Relaxed point defects in CdAlAsSe (R3m)

Each is one defect in a periodic cell, named by the atoms that it adds and removes. Nearby atoms may have rearranged, and its site needn't be the most stable one. Unless it was free, the lattice is the bulk crystal's, which may come from another functional.

One Se vacancy (Al12As12Cd12Se11, charge +2), relaxed in r2SCAN+rVV10:
47
Lattice="-8.2086 2.3696 -6.8859 -2.0521 -8.2936 -6.8859 -10.2607 1.1848 6.8859" pbc="T T T"
As -10.245 -5.916 -11.067
Al -10.291 -3.532 -10.418
Se -14.454 -3.489 -8.056
Se -4.018 -7.062 -8.048
Se -6.157 -3.552 -8.025
Se -10.271 -3.532 -8.013
Se -8.125 0.054 -8.049
Cd -12.374 -4.701 -6.951
Cd -8.217 -4.747 -6.914
Cd -10.208 -1.155 -6.902
Cd -4.137 -4.72 -6.83
Cd -6.156 -1.218 -6.83
Cd -14.294 -1.141 -6.839
Cd -16.137 -4.918 -6.717
Cd -8.488 2.21 -6.689
As -12.351 -4.72 -4.322
As -8.201 -4.737 -4.298
As -4.126 -4.74 -4.259
As -14.353 -1.178 -4.27
As -10.254 -1.159 -4.308
As -6.166 -1.205 -4.258
As -12.285 2.361 -4.306
As -16.426 -4.739 -4.205
As -18.473 -1.195 -4.206
Al -10.273 -5.935 -4.093
Al -14.355 -5.966 -3.57
Al -6.158 -5.958 -3.587
Al -8.239 -2.357 -3.59
Al -12.279 -2.344 -3.6
Al -14.325 1.201 -3.599
Al -16.385 -2.352 -3.544
Al -4.112 -2.376 -3.547
Al -6.151 1.145 -3.533
Al -10.261 1.182 -3.516
Se -8.203 -2.49 -1.173
Se -12.331 -2.427 -1.185
Se -14.426 1.206 -1.184
Se -4.062 -2.344 -1.144
Se -10.279 1.173 -1.112
Se -6.145 1.162 -1.128
Cd -8.208 -0.082 -0.07
Cd -12.37 -0.029 -0.037
Cd -4.054 0.032 -0.013
Cd -10.287 -3.227 0.167
As -12.338 -0.016 2.565
As -8.21 -0.047 2.559
Al -10.29 -1.158 3.315

One Se vacancy (Al12As12Cd12Se11, charge -2), relaxed in r2SCAN+rVV10:
47
Lattice="-8.2086 2.3696 -6.8859 -2.0521 -8.2936 -6.8859 -10.2607 1.1848 6.8859" pbc="T T T"
As -10.242 -5.934 -11.115
Al -10.211 -3.57 -10.354
Se -4.026 -7.125 -8.014
Cd -17.293 -4.242 -7.965
Se -14.523 -3.667 -7.973
Se -6.119 -3.529 -8.03
Se -8.118 0.36 -7.951
Se -10.305 -3.467 -7.929
Cd -8.208 -4.773 -6.972
Cd -14.384 -1.264 -6.872
Cd -10.116 -1.017 -6.86
Cd -12.369 -4.714 -6.749
As -16.431 -4.736 -4.518
As -8.146 -4.77 -4.388
As -14.333 -1.245 -4.261
As -10.235 -1.192 -4.255
As -6.158 -1.2 -4.266
As -4.068 -4.768 -4.249
As -18.458 -1.151 -4.182
As -12.299 2.341 -4.249
As -12.211 -4.825 -4.14
Al -14.42 -5.87 -3.564
Al -16.419 -2.448 -3.576
Al -8.193 -2.442 -3.555
Al -6.081 1.215 -3.568
Al -10.066 -6.097 -3.498
Al -6.126 -5.934 -3.508
Al -12.276 -2.419 -3.496
Al -4.09 -2.38 -3.55
Al -14.368 1.129 -3.532
Al -10.228 1.184 -3.509
Se -8.375 -2.665 -1.139
Se -4.11 -2.394 -1.118
Se -12.235 -2.346 -1.076
Se -6.151 1.089 -1.135
Se -10.258 1.209 -1.088
Se -14.402 1.36 -1.13
Cd -8.266 -0.235 -0.119
Cd -14.335 -3.555 0.021
Cd -4.03 0.008 0.042
Cd -16.43 0.066 -0.011
Cd -12.403 0.061 0.026
Cd -11.86 -6.521 0.058
Cd -10.473 -4.117 0.078
As -8.188 -0.108 2.467
As -12.309 0.01 2.634
Al -10.227 -1.158 3.395

One Se vacancy (Al12As12Cd12Se11, charge -3, atomic moments summing to 0.4 μB), relaxed in r2SCAN+rVV10:
47
Lattice="-8.2086 2.3696 -6.8859 -2.0521 -8.2936 -6.8859 -10.2607 1.1848 6.8859" pbc="T T T"
As -10.247 -5.934 -11.057
Al -10.207 -3.554 -10.366
Se -3.943 -7.165 -7.966
Se -14.593 -3.676 -8.001
Se -6.09 -3.514 -8.039
Se -8.148 0.292 -7.957
Cd -17.398 -4.301 -7.913
Se -10.318 -3.475 -7.942
Cd -8.192 -4.757 -7.008
Cd -14.412 -1.289 -6.889
Cd -10.149 -1.041 -6.864
Cd -12.433 -4.683 -6.776
As -16.389 -4.747 -4.474
As -8.143 -4.745 -4.427
As -4.071 -4.76 -4.251
As -14.332 -1.23 -4.278
As -10.236 -1.181 -4.257
As -6.149 -1.185 -4.272
As -12.3 2.347 -4.252
As -12.218 -4.801 -4.175
As -18.449 -1.161 -4.235
Al -16.407 -2.443 -3.583
Al -8.185 -2.43 -3.565
Al -4.083 -2.371 -3.552
Al -6.064 1.224 -3.558
Al -14.393 -5.866 -3.515
Al -6.148 -5.918 -3.523
Al -12.283 -2.41 -3.509
Al -14.377 1.141 -3.532
Al -10.239 1.188 -3.481
Al -10.068 -6.015 -3.444
Se -8.383 -2.64 -1.153
Se -4.135 -2.394 -1.122
Se -12.243 -2.336 -1.093
Se -6.13 1.085 -1.125
Se -10.254 1.208 -1.068
Se -14.393 1.368 -1.133
Cd -8.251 -0.231 -0.088
Cd -10.506 -4.158 -0.012
Cd -14.315 -3.574 0.013
Cd -3.997 0.011 0.037
Cd -16.412 0.082 -0.015
Cd -12.415 0.055 0.023
Cd -11.764 -6.639 0.136
As -8.192 -0.06 2.495
As -12.299 0.014 2.639
Al -10.22 -1.178 3.384

One As vacancy (Al12As11Cd12Se12, charge +3), relaxed in r2SCAN+rVV10:
47
Lattice="-8.2086 2.3696 -6.8859 -2.0521 -8.2936 -6.8859 -10.2607 1.1848 6.8859" pbc="T T T"
Al -10.242 -2.939 -10.24
Se -4.262 -7.017 -8.034
Se -10.256 -3.684 -8.036
Se -14.394 -3.532 -8.007
Se -6.097 -3.519 -8.006
Se -8.208 -0.177 -8.032
Cd -16.426 -4.794 -6.904
Cd -10.353 -1.268 -6.9
Cd -12.412 -4.721 -6.84
Cd -8.096 -4.675 -6.842
Cd -14.348 -1.177 -6.85
As -12.293 -4.77 -4.271
As -16.376 -4.683 -4.327
As -8.175 -4.716 -4.281
As -4.144 -4.732 -4.308
As -10.266 -1.287 -4.326
As -18.399 -1.176 -4.326
As -14.361 -1.18 -4.28
As -6.168 -1.222 -4.307
As -12.403 2.416 -4.324
Al -14.352 -5.905 -3.579
Al -10.209 -5.895 -3.587
Al -12.346 -2.418 -3.57
Al -4.103 -2.37 -3.587
Al -14.425 1.183 -3.57
Al -6.165 -5.91 -3.498
Al -8.2 -2.38 -3.496
Al -16.373 -2.345 -3.501
Al -10.822 0.86 -3.411
Al -5.616 0.895 -3.356
Se -10.21 -5.895 -1.156
Se -4.107 -2.37 -1.177
Se -12.275 -2.292 -1.167
Se -14.281 1.178 -1.167
Se -10.168 1.239 -1.206
Se -6.265 1.254 -1.152
Se -8.201 -2.407 -1.119
Cd -14.266 -3.472 0.002
Cd -10.311 -3.534 -0.016
Cd -8.241 -0.094 0.043
Cd -16.299 0.047 0.003
Cd -4.224 -0.037 -0.013
Cd -12.218 0.056 0.045
As -12.312 0.004 2.625
As -8.23 0.031 2.614
Al -10.243 -1.181 3.309
Cd -10.342 1.141 6.073

One As vacancy (Al12As11Cd12Se12, charge -3), relaxed in r2SCAN+rVV10:
47
Lattice="-8.2086 2.3696 -6.8859 -2.0521 -8.2936 -6.8859 -10.2607 1.1848 6.8859" pbc="T T T"
Cd -9.967 -5.755 -12.942
Al -10.587 -4.031 -10.674
Se -10.281 -3.499 -8.152
Se -14.371 -3.559 -8.077
Se -6.185 -3.569 -8.088
Se -3.921 -7.203 -8.008
Se -8.198 0.21 -8.007
Cd -8.306 -4.795 -6.981
Cd -4.145 -4.817 -6.941
Cd -16.447 -4.709 -6.874
Cd -12.254 -4.686 -6.872
Cd -10.162 -1.164 -6.864
Cd -6.242 -1.178 -6.941
As -8.269 -4.772 -4.366
As -16.608 -4.814 -4.275
As -12.362 -4.676 -4.278
As -4.168 -4.72 -4.338
As -18.633 -1.31 -4.274
As -14.382 -1.192 -4.302
As -6.171 -1.247 -4.339
As -10.185 -0.974 -4.258
As -12.093 2.331 -4.256
Al -6.731 1.141 -3.782
Al -10.308 -5.95 -3.59
Al -6.191 -5.942 -3.644
Al -16.501 -2.416 -3.63
Al -8.242 -2.388 -3.643
Al -4.123 -2.38 -3.578
Al -12.237 -2.272 -3.592
Al -14.244 1.204 -3.591
Al -14.459 -5.89 -3.513
Al -9.511 1.616 -3.425
Se -6.116 1.138 -1.264
Se -10.3 -5.946 -1.197
Se -12.314 -2.353 -1.163
Se -8.216 -2.372 -1.191
Se -4.08 -2.357 -1.152
Se -14.35 1.179 -1.161
Se -10.234 1.199 -1.054
Cd -10.254 -3.593 0.013
Cd -6.15 -3.55 -0.026
Cd -12.315 -0.001 0.047
Cd -8.132 0.023 0.014
Cd -4.036 0.071 0.024
As -8.179 -0.073 2.609
As -12.314 0.002 2.63
Al -10.28 -1.281 3.372

One As vacancy (Al12As11Cd12Se12, charge -1), relaxed in r2SCAN+rVV10:
47
Lattice="-8.2086 2.3696 -6.8859 -2.0521 -8.2936 -6.8859 -10.2607 1.1848 6.8859" pbc="T T T"
Cd -10.176 -5.809 -11.63
Al -10.371 -3.4 -10.673
Se -10.265 -3.547 -8.194
Se -14.395 -3.575 -8.085
Se -6.167 -3.541 -8.081
Se -3.836 -7.243 -8.002
Se -8.207 0.347 -7.963
Cd -8.248 -4.749 -6.954
Cd -10.131 -1.158 -7.05
Cd -16.537 -4.693 -6.942
Cd -12.289 -4.665 -6.915
As -4.2 -4.622 -4.411
As -10.24 -1.278 -4.411
As -6.124 -1.32 -4.407
As -12.267 2.376 -4.381
As -16.458 -4.759 -4.327
As -8.24 -4.785 -4.333
As -12.322 -4.746 -4.32
As -14.382 -1.199 -4.333
As -18.466 -1.083 -4.328
Al -6.197 0.985 -3.7
Al -6.141 -5.898 -3.613
Al -16.481 -2.378 -3.606
Al -12.328 -2.39 -3.603
Al -8.166 -2.421 -3.614
Al -4.08 -2.346 -3.61
Al -10.39 1.002 -3.569
Al -14.343 1.176 -3.594
Al -14.389 -5.91 -3.497
Al -10.273 -5.921 -3.469
Se -6.132 1.162 -1.251
Se -8.227 -2.382 -1.202
Se -4.096 -2.377 -1.192
Se -12.302 -2.337 -1.194
Se -14.325 1.186 -1.185
Se -10.167 1.216 -1.212
Se -10.495 -6.034 -1.074
Cd -14.377 -3.665 -0.131
Cd -10.278 -3.646 -0.051
Cd -16.529 0.072 -0.131
Cd -3.982 0.057 -0.131
Cd -6.161 -3.562 -0.048
Cd -12.276 0.019 -0.006
Cd -8.131 -0.024 0.003
As -12.283 0.026 2.582
As -8.173 0.018 2.593
Al -10.232 -1.129 3.419

One As vacancy (Al12As11Cd12Se12, charge +2, atomic moments summing to 0.3 μB), relaxed in r2SCAN+rVV10:
47
Lattice="-8.2086 2.3696 -6.8859 -2.0521 -8.2936 -6.8859 -10.2607 1.1848 6.8859" pbc="T T T"
Al -10.251 -2.985 -10.31
Se -10.271 -3.686 -8.078
Se -4.101 -7.132 -7.999
Se -14.386 -3.541 -8.027
Se -6.139 -3.543 -8.002
Se -8.227 0.019 -7.998
Cd -10.281 -1.27 -6.969
Cd -12.402 -4.779 -6.862
Cd -16.469 -4.725 -6.929
Cd -14.343 -1.172 -6.879
Cd -8.156 -4.708 -6.816
Cd -8.369 2.282 -6.585
As -4.159 -4.711 -4.358
As -10.259 -1.272 -4.378
As -6.16 -1.246 -4.356
As -12.389 2.414 -4.38
As -12.284 -4.75 -4.284
As -16.327 -4.7 -4.323
As -14.371 -1.189 -4.295
As -18.39 -1.125 -4.321
As -8.222 -4.747 -4.236
Al -10.52 1.036 -3.66
Al -12.334 -2.384 -3.578
Al -4.085 -2.359 -3.606
Al -14.39 1.173 -3.579
Al -14.295 -5.94 -3.539
Al -10.273 -5.931 -3.484
Al -6.167 -5.92 -3.532
Al -16.396 -2.358 -3.505
Al -8.21 -2.381 -3.532
Al -5.659 0.909 -3.425
Se -10.185 1.23 -1.306
Se -4.095 -2.364 -1.199
Se -12.263 -2.322 -1.176
Se -14.301 1.203 -1.177
Se -6.277 1.244 -1.194
Se -8.207 -2.392 -1.14
Se -10.423 -6.017 -1.044
Cd -14.295 -3.539 -0.071
Cd -4.19 0.025 -0.084
Cd -16.372 0.055 -0.07
Cd -10.272 -3.605 -0.042
Cd -8.288 -0.054 0.024
Cd -12.23 0.049 -0.035
As -12.301 0.008 2.568
As -8.205 0.031 2.601
Al -10.24 -1.115 3.349

One As vacancy (Al12As11Cd12Se12, charge -2, atomic moments summing to 0.4 μB), relaxed in r2SCAN+rVV10:
47
Lattice="-8.2086 2.3696 -6.8859 -2.0521 -8.2936 -6.8859 -10.2607 1.1848 6.8859" pbc="T T T"
Cd -10.215 -5.919 -11.498
Al -10.336 -3.483 -10.644
Se -10.25 -3.531 -8.157
Se -14.365 -3.569 -8.086
Se -6.15 -3.552 -8.08
Se -3.824 -7.28 -7.971
Se -8.217 0.324 -7.982
Cd -10.149 -1.142 -6.998
Cd -8.235 -4.766 -6.948
Cd -16.5 -4.692 -6.93
Cd -12.267 -4.709 -6.914
As -4.169 -4.673 -4.389
As -6.123 -1.284 -4.391
As -10.296 -1.237 -4.377
As -12.401 2.38 -4.382
As -16.32 -4.772 -4.321
As -12.288 -4.766 -4.312
As -8.223 -4.742 -4.33
As -14.386 -1.195 -4.33
As -18.458 -1.111 -4.318
Al -6.1 1.084 -3.786
Al -10.373 1.147 -3.69
Al -6.15 -5.91 -3.624
Al -16.453 -2.395 -3.611
Al -12.328 -2.4 -3.602
Al -8.199 -2.358 -3.625
Al -4.107 -2.379 -3.62
Al -14.412 1.189 -3.604
Al -14.314 -5.943 -3.477
Al -10.236 -5.91 -3.471
Se -10.225 1.213 -1.252
Se -6.133 1.18 -1.288
Se -12.313 -2.356 -1.185
Se -8.23 -2.362 -1.2
Se -4.098 -2.366 -1.194
Se -14.361 1.184 -1.187
Se -10.455 -6.038 -1.085
Cd -14.375 -3.694 -0.111
Cd -16.548 0.059 -0.111
Cd -4.018 0.08 -0.12
Cd -10.271 -3.65 -0.043
Cd -6.159 -3.551 -0.05
Cd -12.283 0.026 -0.026
Cd -8.161 0.029 -0.038
As -12.309 0.002 2.571
As -8.231 0.034 2.566
Al -10.26 -1.148 3.399

One As vacancy (Al12As11Cd12Se12, charge -4, atomic moments summing to 0.4 μB), relaxed in r2SCAN+rVV10:
47
Lattice="-8.2086 2.3696 -6.8859 -2.0521 -8.2936 -6.8859 -10.2607 1.1848 6.8859" pbc="T T T"
Cd -10.164 -5.863 -12.957
Al -10.389 -4.198 -10.631
Se -14.368 -3.566 -8.061
Se -6.16 -3.556 -8.068
Se -10.253 -3.501 -8.109
Se -3.958 -7.197 -8.042
Se -8.211 0.172 -8.042
Cd -8.282 -4.782 -6.933
Cd -4.148 -4.839 -6.884
Cd -16.473 -4.702 -6.872
Cd -12.24 -4.726 -6.896
Cd -10.178 -1.164 -6.854
Cd -6.263 -1.171 -6.885
As -16.563 -4.784 -4.276
As -4.06 -4.8 -4.287
As -12.34 -4.714 -4.294
As -8.22 -4.744 -4.32
As -18.583 -1.286 -4.274
As -14.364 -1.183 -4.297
As -6.188 -1.113 -4.287
As -10.223 -1.021 -4.253
As -12.152 2.322 -4.252
Al -6.78 1.397 -3.744
Al -10.27 -5.929 -3.569
Al -6.139 -5.948 -3.635
Al -16.462 -2.394 -3.625
Al -4.172 -2.406 -3.622
Al -12.243 -2.314 -3.591
Al -8.222 -2.34 -3.636
Al -14.282 1.219 -3.59
Al -9.547 1.596 -3.612
Al -14.446 -5.898 -3.549
Se -10.351 -5.976 -1.178
Se -12.326 -2.375 -1.159
Se -8.222 -2.366 -1.176
Se -4.083 -2.357 -1.173
Se -14.373 1.178 -1.157
Se -6.105 1.164 -1.224
Se -10.24 1.195 -1.142
Cd -10.261 -3.621 0.014
Cd -6.142 -3.545 -0.025
Cd -12.291 0.012 0.013
Cd -8.158 0.055 -0.009
Cd -4.045 0.059 0.034
As -12.335 -0.011 2.603
As -8.199 -0.035 2.592
Al -10.28 -1.266 3.337

One Cd vacancy (Al12As12Cd11Se12, charge -2), relaxed in r2SCAN+rVV10:
47
Lattice="-8.2086 2.3696 -6.8859 -2.0521 -8.2936 -6.8859 -10.2607 1.1848 6.8859" pbc="T T T"
As -10.26 -5.926 -11.399
Al -10.251 -3.658 -10.476
Se -3.831 -7.274 -7.987
Se -14.387 -3.579 -8.03
Se -10.252 -3.506 -8.038
Se -6.131 -3.54 -8.008
Se -8.214 0.316 -7.988
Cd -4.1 -4.906 -6.937
Cd -16.546 -4.69 -6.894
Cd -12.295 -4.727 -6.861
Cd -8.221 -4.747 -6.886
Cd -10.14 -1.078 -6.929
Cd -6.3 -1.098 -6.936
As -16.418 -4.75 -4.273
As -4.091 -4.756 -4.313
As -12.312 -4.745 -4.271
As -8.214 -4.745 -4.276
As -18.478 -1.184 -4.275
As -14.369 -1.189 -4.283
As -10.258 -1.166 -4.307
As -6.165 -1.168 -4.313
As -12.294 2.361 -4.305
Al -6.139 -5.928 -3.573
Al -12.295 -2.367 -3.561
Al -8.203 -2.356 -3.574
Al -4.113 -2.376 -3.585
Al -14.352 1.195 -3.56
Al -10.164 1.239 -3.591
Al -6.239 1.243 -3.591
Al -14.373 -5.926 -3.463
Al -10.251 -5.921 -3.456
Al -16.431 -2.38 -3.548
Se -4.115 -2.373 -1.16
Se -10.245 1.191 -1.151
Se -6.109 1.166 -1.152
Se -10.477 -6.054 -1.092
Se -12.309 -2.372 -1.142
Se -8.244 -2.381 -1.145
Se -14.364 1.186 -1.142
Cd -10.284 -3.7 -0.009
Cd -6.168 -3.56 0.001
Cd -12.316 -0.004 0.021
Cd -8.187 0.005 0.024
Cd -3.95 0.054 -0.04
As -12.314 -0.003 2.606
As -8.211 0 2.614
Al -10.264 -1.195 3.422

One Al vacancy (Al11As12Cd12Se12, charge -3), loosely relaxed in r2SCAN+rVV10:
47
Lattice="-8.2086 2.3696 -6.8859 -2.0521 -8.2936 -6.8859 -10.2607 1.1848 6.8859" pbc="T T T"
As -10.287 -5.944 -11.178
Al -10.242 -3.571 -10.43
Se -14.353 -3.584 -8.058
Se -6.138 -3.545 -8.051
Se -4.094 -7.14 -8.038
Se -10.26 -3.603 -8.022
Se -8.23 0.016 -8.04
Cd -16.549 -4.645 -6.897
Cd -10.262 -1.215 -6.879
Cd -8.163 -4.719 -6.754
Cd -12.37 -4.739 -6.739
As -16.422 -4.746 -4.287
As -4.072 -4.744 -4.298
As -18.472 -1.194 -4.289
As -14.354 -1.182 -4.296
As -10.263 -1.224 -4.286
As -6.141 -1.162 -4.299
As -12.343 2.38 -4.285
As -12.175 -4.86 -4.19
As -8.302 -4.798 -4.207
Al -14.302 -5.867 -3.609
Al -6.198 -5.848 -3.616
Al -12.336 -2.493 -3.619
Al -8.159 -2.452 -3.615
Al -16.403 -2.367 -3.59
Al -4.08 -2.361 -3.589
Al -14.479 1.221 -3.618
Al -10.302 1.155 -3.573
Al -6.158 1.201 -3.543
Se -10.253 -5.927 -1.344
Se -12.275 -2.373 -1.164
Se -8.228 -2.357 -1.172
Se -4.117 -2.38 -1.162
Se -14.344 1.217 -1.164
Se -10.233 1.197 -1.16
Se -6.195 1.2 -1.135
Cd -12.159 -7.026 -0.011
Cd -10.251 -3.726 -0.014
Cd -14.33 -3.568 -0.019
Cd -6.213 -3.59 -0.01
Cd -16.408 0.038 -0.019
Cd -12.303 0.003 -0.008
Cd -4.125 0.01 0.007
Cd -8.236 -0.063 0.145
As -12.301 0.004 2.593
As -8.241 0.171 2.693
Al -10.177 -1.167 3.275

One Al vacancy (Al11As12Cd12Se12, charge -2, atomic moments summing to 0.5 μB), loosely relaxed in r2SCAN+rVV10:
47
Lattice="-8.2086 2.3696 -6.8859 -2.0521 -8.2936 -6.8859 -10.2607 1.1848 6.8859" pbc="T T T"
As -10.266 -5.932 -11.196
Al -10.265 -3.562 -10.442
Se -4.067 -7.137 -8.038
Se -14.368 -3.594 -8.018
Se -10.301 -3.57 -8.036
Se -6.157 -3.559 -8.036
Se -8.211 0.039 -8.039
Cd -8.227 -4.756 -6.891
Cd -16.571 -4.667 -6.879
Cd -14.409 -1.212 -6.886
Cd -10.244 -1.189 -6.887
Cd -12.364 -4.747 -6.737
As -16.407 -4.772 -4.279
As -8.149 -4.71 -4.312
As -4.122 -4.746 -4.305
As -18.487 -1.166 -4.28
As -14.386 -1.201 -4.287
As -10.308 -1.196 -4.295
As -6.167 -1.205 -4.305
As -12.343 2.327 -4.295
As -12.144 -4.832 -4.192
Al -14.276 -5.881 -3.596
Al -12.363 -2.476 -3.602
Al -16.439 -2.387 -3.582
Al -4.094 -2.369 -3.576
Al -14.478 1.188 -3.601
Al -10.275 1.173 -3.57
Al -6.162 1.177 -3.556
Al -6.165 -5.969 -3.542
Al -8.249 -2.362 -3.542
Se -10.212 -5.902 -1.377
Se -12.279 -2.366 -1.155
Se -4.114 -2.38 -1.157
Se -14.342 1.206 -1.155
Se -10.226 1.202 -1.161
Se -8.243 -2.359 -1.133
Se -6.185 1.149 -1.149
Cd -12.125 -7.006 -0.029
Cd -10.273 -3.733 0.006
Cd -14.33 -3.566 -0.025
Cd -16.407 0.03 -0.025
Cd -12.293 0.008 -0.007
Cd -4.093 0.01 -0.001
Cd -8.24 -0.046 0.147
As -12.302 0.003 2.593
As -8.202 0.185 2.692
Al -10.177 -1.136 3.289

One interstitial Se atom (Al12As12Cd12Se13, charge -2), loosely relaxed in r2SCAN+rVV10:
49
Lattice="-8.2086 2.3696 -6.8859 -2.0521 -8.2936 -6.8859 -10.2607 1.1848 6.8859" pbc="T T T"
As -10.283 -5.937 -11.091
Al -10.025 -3.604 -10.383
Se -4.153 -7.076 -8.065
Se -14.322 -3.513 -8.129
Se -8.206 -0.061 -8.066
Se -8.172 -6.976 -7.964
Se -10.124 -3.594 -7.964
Cd -16.406 -4.697 -6.996
Cd -12.3 -4.698 -6.924
Cd -10.298 -1.192 -6.886
Cd -4.112 -4.695 -6.834
Cd -6.123 -1.217 -6.836
Cd -8.437 2.236 -6.765
Cd -8.474 -4.897 -6.395
Se -6.386 -3.688 -5.217
As -16.392 -4.612 -4.4
As -18.347 -1.227 -4.401
As -14.186 -1.082 -4.397
As -12.438 -4.746 -4.314
As -10.148 -1.222 -4.3
As -12.292 2.487 -4.3
As -3.783 -4.818 -4.185
As -6.064 -0.867 -4.187
As -8.664 -5.002 -3.805
Al -6.193 -5.697 -3.728
Al -8.03 -2.515 -3.731
Al -4.119 -2.378 -3.7
Al -16.211 -2.25 -3.705
Al -14.465 -5.906 -3.604
Al -12.22 -2.371 -3.609
Al -10.276 1.177 -3.563
Al -14.321 1.265 -3.608
Al -6.081 1.413 -3.498
Al -10.637 -6.14 -3.373
Se -16.358 -2.337 -1.395
Se -12.29 -2.363 -1.199
Se -8.151 -2.354 -1.245
Se -4.058 -2.343 -1.239
Se -14.348 1.199 -1.198
Se -10.253 1.188 -1.149
Se -10.49 -6.058 -0.968
Cd -10.218 -3.568 -0.112
Cd -6.105 -3.524 -0.08
Cd -12.31 0.001 -0.011
Cd -8.166 -0.011 -0.038
Cd -4.125 -0.03 0.002
As -8.276 -0.103 2.572
As -12.301 0.008 2.572
Al -10.295 -1.279 3.281

One interstitial Se atom (Al12As12Cd12Se13, charge -1, atomic moments summing to 0.6 μB), relaxed in r2SCAN+rVV10:
49
Lattice="-8.2086 2.3696 -6.8859 -2.0521 -8.2936 -6.8859 -10.2607 1.1848 6.8859" pbc="T T T"
As -10.262 -5.926 -11.116
Al -10.091 -3.573 -10.418
Se -4.11 -7.045 -8.059
Se -14.324 -3.497 -8.101
Se -8.157 -0.037 -8.059
Se -10.151 -3.572 -7.983
Cd -16.405 -4.708 -6.979
Cd -12.321 -4.688 -6.936
Cd -10.221 -1.184 -6.873
Cd -8.369 2.277 -6.797
Cd -8.851 -5.112 -6.294
Se -6.736 -3.884 -5.351
As -16.395 -4.639 -4.388
As -18.374 -1.217 -4.388
As -14.192 -1.087 -4.402
As -12.427 -4.714 -4.331
As -10.149 -1.204 -4.291
As -12.275 2.477 -4.289
As -3.873 -4.738 -4.244
As -6.042 -0.981 -4.242
Al -6.137 -5.748 -3.681
Al -8.047 -2.438 -3.679
Al -16.223 -2.256 -3.722
Al -14.44 -5.887 -3.59
As -8.595 -4.962 -3.596
Al -12.221 -2.347 -3.596
Al -4.029 -2.324 -3.612
Al -10.251 1.191 -3.56
Al -14.299 1.251 -3.597
Al -10.647 -6.149 -3.477
Al -6.085 1.343 -3.531
Se -16.372 -2.343 -1.407
Se -8.137 -2.365 -1.215
Se -12.276 -2.347 -1.192
Se -3.997 -2.309 -1.19
Se -14.324 1.202 -1.193
Se -10.43 -6.025 -1.053
Se -10.23 1.2 -1.15
Se -6.112 1.287 -1.096
Cd -10.226 -3.565 -0.094
Cd -6.054 -3.498 -0.084
Cd -8.163 -0.034 -0.051
Cd -14.403 -3.455 -0.003
Cd -16.35 -0.08 -0.001
Cd -12.288 0.012 -0.005
Cd -4.079 0.031 0.014
As -8.243 -0.114 2.553
As -12.251 0.036 2.579
Al -10.267 -1.269 3.295

One interstitial As atom (Al12As13Cd12Se12, charge +1), relaxed in r2SCAN+rVV10:
49
Lattice="-8.2086 2.3696 -6.8859 -2.0521 -8.2936 -6.8859 -10.2607 1.1848 6.8859" pbc="T T T"
As -10.194 -5.998 -11.148
Al -10.204 -3.639 -10.369
Se -6.111 -3.697 -8.087
Se -14.397 -3.517 -8.069
Se -4.037 -7.165 -8.045
Se -10.279 -3.639 -7.97
Se -8.163 -0.014 -7.996
Cd -8.191 -4.884 -7.043
Cd -16.391 -4.774 -6.887
Cd -4.087 -4.829 -6.856
Cd -10.207 -1.255 -6.907
Cd -12.408 -4.689 -6.832
Cd -8.158 2.344 -6.844
As -5.685 -1.161 -4.615
As -8.122 -4.853 -4.446
As -14.439 -1.152 -4.367
As -16.358 -4.801 -4.309
As -3.975 -4.813 -4.292
As -12.3 -4.7 -4.26
As -10.485 -1.102 -4.311
As -12.244 2.369 -4.332
As -18.464 -1.216 -4.113
Al -6.064 -5.956 -3.594
Al -14.296 -5.945 -3.56
Al -16.394 -2.43 -3.607
Al -3.803 -2.424 -3.623
Al -12.471 -2.346 -3.567
Al -6.082 1.104 -3.609
Al -14.266 1.197 -3.593
Al -10.25 -5.835 -3.486
Al -10.238 1.242 -3.542
As -6.769 -2.975 -3.401
Al -8.877 -2.123 -2.921
Se -4.06 -2.437 -1.195
Se -12.393 -2.346 -1.166
Se -6.11 0.99 -1.206
Se -14.239 1.189 -1.199
Se -10.224 -5.885 -1.095
Se -10.252 1.256 -1.144
Se -8.599 -2.271 -0.601
Cd -16.315 -0.099 -0.281
Cd -6.263 -3.482 -0.101
Cd -4.008 -0.087 -0.02
Cd -12.243 -0.016 0.028
Cd -8.229 0.233 0.159
Cd -10.646 -3.694 0.262
As -12.087 0 2.597
As -8.089 0.085 2.709
Al -10.107 -1.178 3.366

One interstitial As atom (Al12As13Cd12Se12, charge -1), relaxed in r2SCAN+rVV10:
49
Lattice="-8.2086 2.3696 -6.8859 -2.0521 -8.2936 -6.8859 -10.2607 1.1848 6.8859" pbc="T T T"
As -9.298 -5.077 -11.568
Al -10.162 -3.269 -10.346
Se -8.169 -0.007 -8.115
Se -4.179 -7.087 -8.024
Se -14.411 -3.534 -8.017
Se -6.146 -3.54 -8.041
Se -10.281 -3.438 -7.962
Cd -12.348 -4.688 -6.877
Cd -8.222 -4.709 -6.923
Cd -16.462 -4.735 -6.82
Cd -4.144 -4.74 -6.804
Cd -14.361 -1.162 -6.849
Cd -6.183 -1.182 -6.832
Cd -10.202 -1.046 -6.725
As -8.566 1.086 -4.604
As -12.286 -4.825 -4.292
As -8.125 -4.656 -4.336
As -14.367 -1.188 -4.263
As -6.058 -1.186 -4.25
As -18.327 -0.998 -4.284
As -12.444 2.389 -4.292
As -16.285 -4.78 -4.249
As -4.11 -4.765 -4.225
As -10.41 -1.386 -4.17
Al -14.301 -5.981 -3.558
Al -10.137 -5.846 -3.632
Al -16.397 -2.383 -3.576
Al -8.178 -2.288 -3.562
Al -14.445 1.189 -3.557
Al -6.174 1.242 -3.649
Al -6.164 -5.918 -3.534
Al -12.421 -2.518 -3.507
Al -4.077 -2.406 -3.52
Al -10.596 1.019 -3.468
Se -10.223 -5.938 -1.259
Se -6.236 1.242 -1.227
Se -12.346 -2.416 -1.093
Se -8.219 -2.391 -1.147
Se -4.076 -2.366 -1.1
Se -14.406 1.197 -1.147
Se -10.365 1.208 -1.088
Cd -8.254 -0.007 -0.071
Cd -10.285 -3.642 0.031
Cd -12.397 -0.029 0.049
Cd -4.215 0.027 -0.009
As -8.173 0.098 2.519
As -12.316 -0.044 2.628
Al -10.169 -1.056 3.278
Cd -10.348 1.196 6.78
